Relaxed surfaces of Mo2Ga3 (P4/mbm)

Miller indices refer to the conventional cell with roughly a = 6.8 Å, c = 3.4 Å. A slab's termination, or an adsorbate's site, needn't be the most stable one. Unless it was free, the lattice is the bulk crystal's, which may come from another functional.

A (221) slab (36 Ga and 24 Mo atoms), relaxed in r2SCAN with the first 24 atoms held:
60
Lattice="9.3024 0 0 4.6512 8.3823 0 0 0 26.1884" pbc="T T F"
Ga 6.977 6.634 11.119
Ga 6.977 2.388 11.2
Mo 5.385 4.511 11.159
Mo 8.568 4.511 11.159
Mo 11.628 8.295 11.77
Ga 4.651 1.77 12.127
Ga 9.302 1.77 12.127
Ga 3.538 5.961 12.127
Ga 10.416 5.961 12.127
Mo 2.326 3.628 12.484
Ga 2.326 1.152 13.053
Ga 6.977 5.289 13.135
Mo 5.385 7.412 13.094
Mo 8.568 7.412 13.094
Mo 6.977 2.813 13.705
Ga 5.765 0.48 14.062
Ga 8.189 0.48 14.062
Ga 4.651 4.671 14.062
Ga 9.302 4.671 14.062
Mo 11.628 6.529 14.418
Mo 3.917 1.93 15.029
Mo 10.036 1.93 15.029
Ga 2.326 4.053 14.988
Ga 6.977 8.19 15.07
Ga 11.628 4.384 7.382
Ga 5.712 8.325 7.9
Ga 4.866 3.826 8.055
Mo 2.732 1.942 8.164
Mo 4.024 6.321 8.156
Ga 8.252 7.916 8.151
Ga 9.168 5.58 8.737
Ga 7.29 3.404 8.82
Mo 6.485 5.875 8.811
Ga 11.346 8.016 8.861
Mo 8.639 1.294 9.427
Mo 5.099 1.543 9.378
Ga 10.269 3.214 9.712
Mo 11.622 5.592 9.798
Ga 3.417 3.239 10.27
Ga 4.642 7.424 10.442
Mo 2.252 0.808 10.477
Ga 9.327 7.695 10.611
Ga 4.626 7.128 15.577
Mo 7.051 5.633 15.711
Ga 9.311 7.399 15.747
Ga 5.886 3.202 15.918
Mo 6.983 0.849 16.39
Ga 8.336 3.227 16.476
Mo 4.203 4.898 16.811
Mo 9.965 5.147 16.761
Ga 11.909 6.808 17.328
Mo 2.817 0.566 17.377
Ga 2.013 3.037 17.368
Ga 9.437 0.861 17.452
Mo 5.278 0.12 18.032
Mo 6.571 4.499 18.025
Ga 5.702 6.907 18.037
Ga 4.437 2.615 18.134
Ga 8.242 6.499 18.289
Ga 6.977 2.058 18.806
